Relaxed structures from a DFT study of the In vacancy at the perfect screw dislocation in InP (F-43m)

They can include metastable forms and reference structures, such as a clean host or a free molecule. Learned potentials proposed many of the starting structures, and made any amorphous part.

The defect in the dipole's cell (In287P288, charge -1), relaxed in r2SCAN:
575
Lattice="22.1075 -20.4519 2.0873 21.4886 20.4519 -2.0897 0 0 16.707" pbc="T T T"
In 31.328 10.662 -1.029
P 14.39 9.729 -0.795
P 28.914 9.847 -0.782
In 14.392 7.176 -0.697
P 21.654 9.807 -0.56
In 16.799 10.597 -0.64
In 24.066 10.674 -0.596
P 16.797 13.15 -0.618
In 26.467 14.095 -0.632
P 19.262 6.38 -0.526
P 26.532 6.439 -0.549
In 21.671 7.251 -0.493
P 24.053 13.232 -0.539
In 19.199 14.024 -0.518
P 19.171 16.576 -0.356
In 19.305 3.829 -0.348
In 26.702 3.898 -0.273
In 21.568 17.456 -0.331
P 24.256 3.025 -0.241
In 17.109 0.413 -0.028
In 42.322 0.406 0.039
In 24.248 0.475 0.049
P 21.471 20.002 -0.022
P 14.776 -0.525 0.054
P 39.933 -0.487 0.051
In 6.01 0.493 0.107
In 21.908 -2.967 0.302
P 26.717 -3.801 0.397
In 14.704 -3.066 0.416
P 5.911 3.033 0.414
In 37.391 3.732 0.425
In 29.14 -2.991 0.535
P 34.996 2.814 0.583
P 12.351 -4.037 0.737
In 8.321 3.851 0.678
P 31.617 -7.241 0.848
In 12.29 -6.555 0.817
P 8.327 6.417 0.782
In 32.574 7.27 0.926
P 10.746 9.787 1.012
P 32.564 9.823 1.016
In 10.744 7.225 1.131
P 9.841 -7.234 1.178
In 34.048 -6.448 1.157
P 33.932 -3.926 1.242
P 30.189 6.403 1.24
In 13.164 10.623 1.253
In 27.713 10.668 1.35
P 13.238 2.895 1.386
P 15.62 6.344 1.427
P 27.703 13.239 1.421
In 15.562 14.025 1.446
P 11.152 -0.61 1.525
In 18.03 7.21 1.542
In 25.304 7.279 1.536
P 18.019 9.765 1.466
P 25.288 9.836 1.482
In 20.427 10.635 1.527
P 4.945 -3.795 1.642
In 36.305 -3.071 1.623
In 7.34 -2.878 1.563
In 15.638 3.786 1.597
In 30.672 3.87 1.579
P 22.893 6.407 1.602
P 20.414 13.19 1.57
In 22.82 14.059 1.568
P 22.786 16.613 1.738
P 20.534 2.973 1.768
P 28.094 3.112 1.807
In 22.943 3.853 1.782
In 13.461 0.387 2.01
P 18.215 -0.46 2.126
P 36.091 -0.516 2.077
P 25.525 -0.364 2.149
In 38.553 0.342 2.125
In 2.363 0.447 2.082
In 20.608 0.428 2.09
P 7.235 -0.356 2.17
In 27.925 0.585 2.153
P 20.779 -17.494 2.409
In 23.184 -16.61 2.414
P 23.151 -3.808 2.41
In 18.292 -3.01 2.392
P 15.891 -3.885 2.528
In 25.569 -2.923 2.481
P 38.581 2.901 2.502
In 4.71 3.879 2.519
P 23.172 -14.053 2.563
In 18.32 -13.264 2.598
In 25.579 -13.179 2.643
In 20.739 -9.818 2.613
P 20.743 -7.255 2.561
In 23.153 -6.37 2.574
P 30.448 -3.723 2.632
In 33.415 3.759 2.615
P 15.914 -14.147 2.699
P 18.33 -10.699 2.665
P 25.584 -10.618 2.669
P 28.005 -7.174 2.709
In 15.9 -6.441 2.664
In 11.036 -3.019 2.699
In 27.991 -9.729 2.811
In 32.645 -2.144 2.782
P 9.555 3.127 2.837
In 13.499 -9.845 2.878
P 13.496 -7.291 2.918
In 30.427 -6.276 2.881
P 33.788 6.331 2.93
In 9.482 0.592 3.089
In 31.33 10.646 3.155
P 35.266 -7.281 3.287
In 8.627 -6.338 3.318
P 11.986 6.355 3.271
In 11.991 3.784 3.395
In 28.987 7.165 3.389
P 14.381 9.774 3.375
P 28.934 9.756 3.395
P 8.662 -3.762 3.514
In 14.394 7.213 3.48
In 16.795 10.623 3.535
In 26.463 14.081 3.534
P 19.251 6.359 3.648
P 26.532 6.423 3.609
P 21.648 9.793 3.614
In 24.059 10.661 3.58
P 16.779 13.179 3.552
P 24.05 13.22 3.635
P 37.636 -3.876 3.677
P 16.87 2.922 3.732
In 21.659 7.236 3.676
In 19.186 14.038 3.659
In 3.699 -2.959 3.776
In 40.033 -3.022 3.82
In 19.283 3.802 3.822
In 26.612 3.872 3.784
P 19.153 16.594 3.812
In 21.553 17.469 3.846
P 24.187 3.006 3.872
P 39.942 -0.472 4.114
In 16.904 0.384 4.15
P 21.445 20.016 4.149
P 3.53 -0.422 4.158
P 21.838 -0.439 4.178
In 42.337 0.411 4.16
In 5.901 0.455 4.245
In 24.222 0.458 4.168
P 14.463 -0.486 4.255
P 29.166 -0.236 4.299
In 34.886 0.429 4.293
P 30.961 1.082 4.258
P 24.415 -17.456 4.479
In 19.51 -16.668 4.514
P 19.509 -3.871 4.486
In 21.91 -2.989 4.47
In 19.523 -6.427 4.645
P 26.84 -3.72 4.606
In 14.633 -3.034 4.59
P 5.942 3.02 4.59
In 37.247 3.776 4.579
P 19.535 -14.103 4.673
P 26.805 -14.016 4.734
In 21.945 -13.217 4.654
P 21.958 -10.652 4.702
In 24.371 -9.766 4.742
P 17.119 -7.302 4.736
P 24.387 -7.199 4.677
In 29.314 -2.875 4.704
P 34.762 2.983 4.693
In 14.698 -13.289 4.821
In 17.115 -9.86 4.766
In 26.805 -6.299 4.765
In 29.213 -13.148 4.921
P 14.713 -10.73 4.919
P 29.223 -10.59 4.91
P 12.192 -3.782 4.888
In 8.326 3.973 4.897
P 31.652 -7.183 5.006
In 12.227 -6.379 4.987
P 8.32 6.507 4.969
In 31.644 -9.743 5.136
P 32.489 -0.316 5.08
In 32.51 7.12 5.057
P 34.014 -3.718 5.152
P 32.525 9.708 5.188
P 10.751 9.821 5.182
In 34.055 -6.257 5.289
In 10.757 7.257 5.299
P 9.831 -7.233 5.363
P 30.178 6.034 5.366
In 13.156 10.687 5.416
In 27.705 10.649 5.486
P 13.221 2.829 5.594
P 15.614 6.318 5.59
P 18.017 9.76 5.631
P 25.283 9.813 5.65
P 27.684 13.215 5.588
In 15.555 14.038 5.629
In 7.36 -2.927 5.713
In 30.12 3.288 5.705
In 18.023 7.201 5.713
In 25.294 7.252 5.695
In 20.426 10.633 5.698
P 20.417 13.192 5.736
In 22.825 14.066 5.737
P 4.951 -3.814 5.81
In 36.374 -3.035 5.768
In 15.623 3.754 5.779
P 22.883 6.396 5.771
P 27.628 2.946 5.948
P 20.525 2.963 5.933
In 22.934 3.842 5.937
P 22.796 16.623 5.901
In 9.458 0.553 6.043
P 36.405 -0.469 6.147
P 18.209 -0.483 6.217
In 20.597 0.415 6.218
In 38.769 0.409 6.235
P 25.33 -0.457 6.31
P 7.118 -0.418 6.297
In 2.353 0.449 6.287
In 27.698 0.414 6.291
In 13.356 0.346 6.44
In 18.268 -3.03 6.546
P 20.773 -17.494 6.563
In 23.178 -16.613 6.575
P 23.111 -3.85 6.586
In 25.522 -2.988 6.645
P 38.585 2.948 6.605
P 23.175 -14.055 6.731
P 20.728 -7.272 6.742
In 23.138 -6.403 6.748
P 15.869 -3.918 6.657
In 4.705 3.874 6.665
In 18.31 -13.264 6.778
In 25.583 -13.175 6.814
P 18.321 -10.701 6.848
P 25.586 -10.617 6.841
In 20.731 -9.831 6.791
In 15.878 -6.476 6.82
P 15.896 -14.119 6.895
P 27.999 -7.191 6.887
P 30.444 -3.786 6.895
In 13.454 -9.9 7.011
In 28 -9.751 6.975
P 13.465 -7.333 7.013
P 9.546 2.991 6.965
In 33.721 3.794 7.017
In 30.42 -6.346 7.056
In 11.036 -3.132 7.129
P 33.749 6.358 7.138
In 32.898 -3.064 7.314
P 32.889 -0.503 7.298
In 31.313 10.606 7.309
P 35.239 -7.197 7.442
P 11.972 6.35 7.436
In 28.959 7.124 7.431
In 8.602 -6.366 7.502
In 11.947 3.784 7.543
P 28.917 9.719 7.515
P 14.387 9.751 7.508
P 11.15 -0.615 7.614
In 14.392 7.192 7.635
P 8.608 -3.805 7.726
In 16.797 10.609 7.704
In 24.064 10.668 7.743
P 16.79 13.166 7.713
In 26.465 14.089 7.702
P 31.39 2.983 7.843
P 19.26 6.373 7.822
P 26.512 6.397 7.775
P 21.653 9.8 7.788
P 24.05 13.228 7.808
In 19.195 14.032 7.828
P 37.642 -3.859 7.856
In 3.712 -2.945 7.94
P 16.9 2.929 7.909
In 21.668 7.243 7.851
In 40.04 -3.006 8.002
In 19.298 3.821 7.992
In 26.49 3.853 8.034
P 19.17 16.588 7.979
In 21.57 17.463 8.016
P 24.092 2.984 8.074
In 35.142 0.391 8.231
P 39.947 -0.458 8.318
P 3.609 -0.405 8.332
In 17.106 0.4 8.316
P 21.468 20.011 8.31
P 14.772 -0.538 8.402
P 21.754 -0.447 8.365
P 28.904 -0.412 8.413
In 24.144 0.439 8.363
In 42.339 0.419 8.352
In 6.01 0.492 8.457
P 24.407 -17.452 8.647
In 21.878 -2.995 8.639
In 19.517 -16.641 8.659
P 19.473 -3.871 8.658
P 19.547 -14.087 8.844
In 21.955 -13.22 8.825
In 19.502 -6.428 8.818
P 26.752 -3.812 8.782
In 14.693 -3.081 8.764
In 31.22 0.573 8.818
P 5.912 3.033 8.763
In 37.422 3.775 8.782
P 26.803 -14.019 8.909
P 21.956 -10.661 8.877
In 17.096 -9.855 8.942
In 24.366 -9.79 8.921
P 17.092 -7.294 8.914
P 24.36 -7.233 8.855
In 29.167 -2.925 8.89
In 14.675 -13.258 9.01
In 26.774 -6.364 8.952
P 35.028 2.887 8.972
In 8.323 3.846 9.029
In 29.206 -13.141 9.13
P 14.678 -10.693 9.101
P 29.214 -10.587 9.101
P 12.341 -4.058 9.087
P 8.327 6.413 9.132
P 31.637 -7.209 9.206
In 12.275 -6.58 9.165
In 31.642 -9.774 9.327
In 32.551 7.238 9.276
P 10.749 9.774 9.363
P 32.548 9.799 9.379
P 9.83 -7.279 9.526
In 34.042 -6.349 9.531
In 10.746 7.211 9.481
P 34.006 -3.763 9.594
P 30.109 6.517 9.615
In 13.177 10.583 9.576
In 27.715 10.648 9.63
P 13.244 2.891 9.737
P 27.704 13.224 9.743
In 30.11 4.003 9.808
P 15.624 6.338 9.76
P 18.019 9.764 9.809
P 25.288 9.829 9.819
In 15.578 14 9.801
In 7.335 -2.885 9.913
P 11.154 -0.616 9.877
In 15.646 3.78 9.946
P 22.887 6.402 9.949
In 18.034 7.205 9.893
In 25.299 7.273 9.862
In 20.429 10.632 9.876
P 20.412 13.19 9.916
In 22.819 14.059 9.915
P 4.939 -3.8 9.989
In 36.437 -3.034 9.96
P 20.494 2.963 10.127
P 27.745 3.013 10.1
In 22.889 3.849 10.141
P 22.778 16.614 10.09
P 36.304 -0.487 10.344
In 2.363 0.449 10.428
In 13.466 0.381 10.362
In 20.582 0.418 10.449
In 38.721 0.39 10.432
P 18.193 -0.47 10.482
P 7.227 -0.363 10.524
P 25.331 -0.423 10.487
In 27.707 0.447 10.463
P 20.775 -17.482 10.717
In 23.183 -16.606 10.746
In 18.277 -3.02 10.742
P 23.096 -3.843 10.754
In 25.499 -2.965 10.815
P 38.672 2.932 10.823
P 23.175 -14.05 10.909
P 20.723 -7.268 10.911
In 23.131 -6.397 10.92
P 15.878 -3.894 10.88
In 4.704 3.87 10.866
In 18.328 -13.252 10.951
In 25.583 -13.181 10.991
P 18.325 -10.693 11.015
P 25.587 -10.621 11.022
In 20.734 -9.826 10.962
In 15.888 -6.45 11.016
In 11.036 -3.025 11.049
P 15.92 -14.116 11.054
P 28.002 -7.185 11.075
P 30.447 -3.756 11.072
In 13.482 -9.854 11.236
In 27.997 -9.744 11.164
P 9.551 3.117 11.19
In 33.799 3.805 11.151
P 13.484 -7.299 11.272
In 30.426 -6.333 11.253
P 33.789 6.366 11.305
In 9.477 0.581 11.441
In 31.338 10.677 11.505
P 35.287 -7.317 11.598
In 31.248 0.633 11.64
P 11.985 6.34 11.622
In 8.627 -6.347 11.657
In 11.989 3.771 11.746
In 28.893 7.336 11.733
P 14.391 9.736 11.705
P 28.907 9.882 11.741
In 32.851 -3.031 11.772
P 31.383 3.17 11.833
In 14.401 7.182 11.82
P 8.661 -3.769 11.861
In 16.798 10.605 11.886
In 24.067 10.659 11.926
P 16.788 13.162 11.907
In 26.468 14.072 11.868
P 37.679 -3.897 12.029
P 19.257 6.36 12.005
P 26.501 6.446 11.962
In 21.669 7.233 12.036
P 21.654 9.792 11.966
P 24.052 13.217 11.982
In 19.194 14.032 12.013
In 3.694 -2.961 12.125
P 16.877 2.927 12.097
In 26.511 3.894 12.149
In 40.074 -3.021 12.177
P 24.12 3.006 12.246
In 19.292 3.804 12.201
P 19.154 16.587 12.184
In 21.554 17.466 12.208
P 39.994 -0.472 12.47
P 3.515 -0.424 12.512
P 21.801 -0.444 12.548
In 16.91 0.39 12.515
In 42.382 0.415 12.517
In 24.172 0.461 12.549
P 21.437 20.013 12.529
P 14.469 -0.481 12.613
P 29.029 -0.349 12.566
In 5.89 0.449 12.598
In 35.312 0.38 12.563
P 24.408 -17.455 12.818
In 19.584 -16.645 12.85
P 19.489 -3.873 12.839
In 21.886 -2.992 12.819
P 26.741 -3.788 12.944
In 14.639 -3.027 12.946
P 5.929 3.012 12.943
P 19.554 -14.087 13.021
In 21.96 -13.212 13.006
P 24.356 -7.222 13.028
In 19.517 -6.427 12.997
P 33.009 -0.646 12.983
In 37.472 3.788 12.964
P 26.795 -14.027 13.087
P 21.954 -10.653 13.054
In 17.12 -9.853 13.12
In 24.364 -9.782 13.096
P 17.113 -7.297 13.089
In 26.767 -6.349 13.129
In 29.15 -2.896 13.052
P 35.083 2.893 13.119
In 14.72 -13.271 13.182
P 12.197 -3.77 13.241
In 8.316 3.956 13.25
In 29.205 -13.176 13.275
P 14.715 -10.717 13.278
P 29.204 -10.622 13.269
In 12.233 -6.364 13.34
P 8.308 6.487 13.325
P 31.63 -7.26 13.38
In 32.567 7.229 13.448
In 31.628 -9.817 13.5
P 10.746 9.777 13.546
P 32.556 9.795 13.55
P 9.835 -7.207 13.715
In 34.088 -6.588 13.704
P 34.149 -4.07 13.722
In 10.748 7.22 13.657
P 30.126 6.499 13.791
In 13.18 10.556 13.787
In 30.097 3.964 13.895
In 27.689 10.7 13.866
P 27.681 13.256 13.947
P 13.22 2.832 13.951
P 15.613 6.32 13.951
P 18.019 9.758 13.988
P 25.283 9.829 14.013
In 15.57 13.992 13.999
In 36.489 -3.097 14.149
In 7.36 -2.927 14.06
In 15.623 3.756 14.14
P 22.894 6.403 14.141
In 18.025 7.199 14.07
In 25.3 7.27 14.069
In 20.43 10.631 14.052
P 20.422 13.189 14.092
In 22.832 14.062 14.09
P 4.951 -3.819 14.154
P 20.557 2.976 14.318
P 27.736 3.057 14.251
P 22.8 16.619 14.259
In 9.453 0.549 14.396
In 22.976 3.852 14.357
P 36.546 -0.554 14.557
P 18.224 -0.467 14.588
P 7.111 -0.42 14.65
In 20.616 0.428 14.608
In 38.881 0.385 14.631
In 27.747 0.513 14.574
P 25.385 -0.405 14.658
In 2.347 0.443 14.653
In 13.358 0.351 14.796
P 20.803 -17.49 14.916
In 23.2 -16.612 14.93
P 23.098 -3.83 14.935
In 18.282 -3.014 14.91
P 15.883 -3.898 15.017
In 25.499 -2.954 14.985
P 38.687 2.92 15.012
In 4.699 3.867 15.025
P 23.178 -14.055 15.087
In 18.343 -13.243 15.132
In 20.741 -9.817 15.145
P 20.73 -7.258 15.095
In 23.137 -6.386 15.102
P 15.937 -14.108 15.245
In 25.584 -13.181 15.172
P 18.334 -10.685 15.201
P 25.576 -10.625 15.198
P 27.977 -7.215 15.242
In 15.897 -6.454 15.179
P 30.392 -3.819 15.206
P 33.019 -0.728 15.223
In 27.989 -9.772 15.337
P 9.539 2.986 15.321
In 33.836 3.756 15.275
In 13.488 -9.853 15.372
P 13.483 -7.295 15.369
In 30.398 -6.381 15.418
In 11.043 -3.122 15.483
P 33.777 6.335 15.482
In 32.863 -3.266 15.734
P 35.292 -7.36 15.837
P 11.968 6.342 15.799
In 8.607 -6.345 15.856
P 31.405 3.072 15.869
In 11.939 3.778 15.901
In 28.934 7.293 15.933
P 11.152 -0.607 15.968
In 31.069 0.609 16.034
P 8.613 -3.787 16.078
P 37.64 -3.91 16.273
In 3.717 -2.953 16.294
P 16.904 2.942 16.272
In 40.031 -3.028 16.382
In 35.144 0.327 16.541
P 3.61 -0.411 16.692
P 21.838 -0.414 16.735
P 28.93 -0.428 16.736
P 24.402 -17.457 17.014
In 19.589 -16.64 17.039
P 19.5 -3.851 17.019
P 19.561 -14.085 17.202
In 21.965 -13.212 17.184
P 21.957 -10.655 17.233
P 24.354 -7.225 17.206
In 19.519 -6.411 17.178
P 26.794 -14.027 17.268
In 17.112 -9.846 17.3
In 24.365 -9.782 17.277
P 17.109 -7.282 17.271
In 26.765 -6.357 17.304
In 14.697 -13.261 17.36
In 29.197 -13.155 17.487
P 14.696 -10.692 17.452
P 29.199 -10.605 17.459
In 31.624 -9.794 17.679
